Relaxed structures: Fm-3m Al(100) on I-4 ZnGa2Te4(100)

18 cells of Al(100) on 2 of ZnGa2Te4(100), with [010] along [001]; the film is strained by +0.2% and −0.9% in the plane and +0.5% along its normal. The learned potential PET-MAD placed the film on the substrate, for up to three pairs of terminations. DFT then relaxed up to 6 Å on each side of the interface, with the rest of the substrate held and the rest of the film rigid, and the same atoms of each slab alone.

The interface (Al108Ga32Te64Zn16), relaxed in r2SCAN+rVV10:
220
Lattice="0 11.8225 0 -11.9549 0 0 0 0 50.4" pbc="T T F"
Te -7.419 7.309 7.034
Te -1.442 7.309 7.034
Te -10.52 10.416 7.121
Te -4.543 10.416 7.121
Ga -6.015 8.798 8.54
Ga -0.037 8.798 8.54
Zn -8.588 6.391 9.056
Zn -2.61 6.391 9.056
Ga -9.341 11.374 9.123
Ga -3.364 11.374 9.123
Te -10.54 1.615 10.126
Te -4.562 1.615 10.126
Te -7.377 4.334 10.147
Te -1.399 4.334 10.147
Te -10.455 7.566 10.388
Te -4.478 7.566 10.388
Te -7.47 10.184 10.384
Te -1.493 10.184 10.384
Zn -11.949 0.038 11.77
Zn -5.972 0.038 11.77
Ga -8.951 2.971 11.766
Ga -2.973 2.971 11.766
Ga -11.947 5.898 11.759
Ga -5.97 5.898 11.759
Te -7.558 7.489 13.158
Te -1.58 7.489 13.158
Te -10.359 10.245 13.173
Te -4.381 10.245 13.173
Te -10.562 4.334 13.345
Te -4.585 4.334 13.345
Te -7.386 1.577 13.361
Te -1.409 1.577 13.361
Ga -8.966 0 14.754
Ga -2.989 0 14.754
Zn -8.966 5.911 14.754
Zn -2.989 5.911 14.754
Ga -5.978 8.867 14.754
Ga 0 8.867 14.754
Te -10.546 1.577 16.146
Te -4.569 1.577 16.146
Te -7.37 4.334 16.162
Te -1.393 4.334 16.162
Te -10.375 7.489 16.35
Te -4.397 7.489 16.35
Te -7.574 10.245 16.334
Te -1.596 10.245 16.334
Zn -5.978 0 17.742
Zn 0 0 17.742
Ga -8.966 2.956 17.742
Ga -2.989 2.956 17.742
Ga -5.978 5.911 17.742
Ga 0 5.911 17.742
Te -7.558 7.489 19.135
Te -1.58 7.489 19.135
Te -10.359 10.245 19.151
Te -4.381 10.245 19.151
Te -7.386 1.577 19.338
Te -1.409 1.577 19.338
Te -10.562 4.334 19.323
Te -4.585 4.334 19.323
Ga -8.966 0 20.731
Ga -2.989 0 20.731
Zn -8.966 5.911 20.731
Zn -2.989 5.911 20.731
Ga -5.978 8.867 20.731
Ga 0 8.867 20.731
Te -10.546 1.577 22.124
Te -4.569 1.577 22.124
Te -7.37 4.334 22.14
Te -1.393 4.334 22.14
Te -10.375 7.489 22.327
Te -4.397 7.489 22.327
Te -7.574 10.245 22.311
Te -1.596 10.245 22.311
Zn -5.978 0 23.72
Zn 0 0 23.72
Ga -8.966 2.956 23.72
Ga -2.989 2.956 23.72
Ga -5.978 5.911 23.72
Ga 0 5.911 23.72
Te -7.558 7.489 25.113
Te -1.58 7.489 25.113
Te -10.359 10.245 25.128
Te -4.381 10.245 25.128
Te -7.386 1.577 25.316
Te -1.409 1.577 25.316
Te -10.562 4.334 25.3
Te -4.585 4.334 25.3
Zn -3.024 5.946 26.745
Zn -9.047 5.972 26.741
Ga -11.879 8.771 26.731
Ga -5.943 8.823 26.699
Ga -2.919 11.738 26.678
Ga -8.92 11.758 26.67
Te -10.442 1.658 27.908
Te -4.403 1.659 27.935
Te -7.343 4.433 28.032
Te -1.29 4.602 28.17
Te -1.585 10.13 28.334
Te -7.547 10.18 28.312
Te -10.41 7.472 28.426
Te -4.47 7.495 28.38
Zn -0.146 0.23 29.167
Zn -6.14 0.325 29.163
Ga -2.929 3.167 29.536
Ga -8.881 3.02 29.589
Ga -6.421 6.233 29.769
Ga -0.453 6.407 30.235
Te -1.35 1.599 30.989
Te -7.676 1.182 31.056
Te -4.58 4.554 31.106
Te -10.515 4.342 31.223
Al -7.459 7.264 31.86
Al -9.022 5.563 33.063
Al -0.154 6.731 33.074
Al -9.847 8.345 33.127
Al -11.852 2.749 33.18
Al -2.102 8.64 33.226
Al -11.908 10.415 33.225
Al -10.043 0.667 33.313
Al -5.938 0.673 33.328
Al -1.956 4.63 33.325
Al -6.37 4.888 33.327
Al -4.004 6.624 33.268
Al -5.889 8.639 33.349
Al -8.027 10.458 33.287
Al -4.02 10.578 33.299
Al -2.071 0.576 33.364
Al -4.019 2.631 33.351
Al -8.068 2.78 33.424
Al -6.014 2.713 35.248
Al -8.006 0.699 35.273
Al -0.046 0.676 35.26
Al -1.985 2.639 35.261
Al -10.037 2.692 35.318
Al -4.017 4.644 35.265
Al -0.008 4.659 35.253
Al -10.042 6.626 35.31
Al -2 6.626 35.28
Al -6.021 6.652 35.338
Al -8.007 8.55 35.289
Al -3.991 8.579 35.336
Al -0.028 8.57 35.268
Al -10.007 10.53 35.3
Al -2.01 10.502 35.329
Al -6.021 10.552 35.333
Al -4.021 0.665 35.387
Al -8.052 4.688 35.449
Al -9.996 0.704 37.309
Al -6.017 0.713 37.327
Al -2.017 0.694 37.331
Al -8.001 2.652 37.313
Al -4.002 2.678 37.319
Al -0.044 2.667 37.302
Al -5.999 4.64 37.337
Al -2.017 4.645 37.297
Al -4.011 6.614 37.313
Al -0.05 6.611 37.321
Al -10.013 8.584 37.332
Al -8.014 10.544 37.314
Al -0.023 10.562 37.339
Al -10.021 4.647 37.362
Al -8.012 6.637 37.359
Al -6.012 8.597 37.355
Al -2.003 8.589 37.351
Al -4.011 10.551 37.371
Al -8.005 0.701 39.321
Al -4.02 0.701 39.321
Al -0.035 0.701 39.321
Al -9.997 2.671 39.321
Al -6.012 2.671 39.321
Al -2.027 2.671 39.321
Al -8.005 4.642 39.321
Al -4.02 4.642 39.321
Al -0.035 4.642 39.321
Al -9.997 6.612 39.321
Al -6.012 6.612 39.321
Al -2.027 6.612 39.321
Al -8.005 8.583 39.321
Al -4.02 8.583 39.321
Al -0.035 8.583 39.321
Al -9.997 10.553 39.321
Al -6.012 10.553 39.321
Al -2.027 10.553 39.321
Al -9.998 0.7 41.34
Al -6.013 0.7 41.34
Al -2.028 0.7 41.34
Al -8.005 2.671 41.34
Al -4.02 2.671 41.34
Al -0.035 2.671 41.34
Al -9.998 4.641 41.34
Al -6.013 4.641 41.34
Al -2.028 4.641 41.34
Al -8.005 6.612 41.34
Al -4.02 6.612 41.34
Al -0.035 6.612 41.34
Al -9.998 8.582 41.34
Al -6.013 8.582 41.34
Al -2.028 8.582 41.34
Al -8.005 10.552 41.34
Al -4.02 10.552 41.34
Al -0.035 10.552 41.34
Al -8.004 0.699 43.375
Al -4.019 0.699 43.375
Al -0.034 0.699 43.375
Al -9.996 2.669 43.375
Al -6.011 2.669 43.375
Al -2.026 2.669 43.375
Al -8.004 4.64 43.375
Al -4.019 4.64 43.375
Al -0.034 4.64 43.375
Al -9.996 6.61 43.375
Al -6.011 6.61 43.375
Al -2.026 6.61 43.375
Al -8.004 8.581 43.375
Al -4.019 8.581 43.375
Al -0.034 8.581 43.375
Al -9.996 10.551 43.375
Al -6.011 10.551 43.375
Al -2.026 10.551 43.375

The strained slab of Fm-3m Al(100) alone (Al108), relaxed in r2SCAN+rVV10:
108
Lattice="0 11.8225 0 -11.9549 0 0 0 0 24" pbc="T T F"
Al -9.996 0.7 6.944
Al -6.011 0.7 6.944
Al -2.026 0.7 6.944
Al -8.004 2.67 6.944
Al -4.019 2.67 6.944
Al -0.034 2.67 6.944
Al -9.996 4.641 6.944
Al -6.011 4.641 6.944
Al -2.026 4.641 6.944
Al -8.004 6.611 6.944
Al -4.019 6.611 6.944
Al -0.034 6.611 6.944
Al -9.996 8.581 6.944
Al -6.011 8.581 6.944
Al -2.026 8.581 6.944
Al -8.004 10.552 6.944
Al -4.019 10.552 6.944
Al -0.034 10.552 6.944
Al -8.004 0.7 8.983
Al -4.019 0.7 8.983
Al -0.034 0.7 8.983
Al -9.996 2.67 8.983
Al -6.011 2.67 8.983
Al -2.026 2.67 8.983
Al -8.004 4.64 8.983
Al -4.019 4.64 8.983
Al -0.034 4.64 8.983
Al -9.996 6.611 8.983
Al -6.011 6.611 8.983
Al -2.026 6.611 8.983
Al -8.004 8.581 8.983
Al -4.019 8.581 8.983
Al -0.034 8.581 8.983
Al -9.996 10.552 8.983
Al -6.011 10.552 8.983
Al -2.026 10.552 8.983
Al -9.997 0.7 11.02
Al -6.012 0.7 11.02
Al -2.027 0.7 11.02
Al -8.004 2.67 11.02
Al -4.019 2.67 11.02
Al -0.034 2.67 11.02
Al -9.997 4.641 11.02
Al -6.012 4.641 11.02
Al -2.027 4.641 11.02
Al -8.004 6.611 11.02
Al -4.019 6.611 11.02
Al -0.034 6.611 11.02
Al -9.997 8.582 11.02
Al -6.012 8.582 11.02
Al -2.027 8.582 11.02
Al -8.004 10.552 11.02
Al -4.019 10.552 11.02
Al -0.034 10.552 11.02
Al -8.005 0.7 13.012
Al -4.02 0.7 13.012
Al -0.035 0.7 13.012
Al -9.997 2.67 13.012
Al -6.012 2.67 13.012
Al -2.027 2.67 13.012
Al -8.005 4.641 13.012
Al -4.02 4.641 13.012
Al -0.035 4.641 13.012
Al -9.997 6.611 13.012
Al -6.012 6.611 13.012
Al -2.027 6.611 13.012
Al -8.005 8.582 13.012
Al -4.02 8.582 13.012
Al -0.035 8.582 13.012
Al -9.997 10.552 13.012
Al -6.012 10.552 13.012
Al -2.027 10.552 13.012
Al -9.998 0.699 15.031
Al -6.013 0.699 15.031
Al -2.028 0.699 15.031
Al -8.005 2.67 15.031
Al -4.02 2.67 15.031
Al -0.035 2.67 15.031
Al -9.998 4.64 15.031
Al -6.013 4.64 15.031
Al -2.028 4.64 15.031
Al -8.005 6.61 15.031
Al -4.02 6.61 15.031
Al -0.035 6.61 15.031
Al -9.998 8.581 15.031
Al -6.013 8.581 15.031
Al -2.028 8.581 15.031
Al -8.005 10.551 15.031
Al -4.02 10.551 15.031
Al -0.035 10.551 15.031
Al -8.004 0.698 17.067
Al -4.019 0.698 17.067
Al -0.034 0.698 17.067
Al -9.996 2.668 17.067
Al -6.011 2.668 17.067
Al -2.026 2.668 17.067
Al -8.004 4.639 17.067
Al -4.019 4.639 17.067
Al -0.034 4.639 17.067
Al -9.996 6.609 17.067
Al -6.011 6.609 17.067
Al -2.026 6.609 17.067
Al -8.004 8.58 17.067
Al -4.019 8.58 17.067
Al -0.034 8.58 17.067
Al -9.996 10.55 17.067
Al -6.011 10.55 17.067
Al -2.026 10.55 17.067
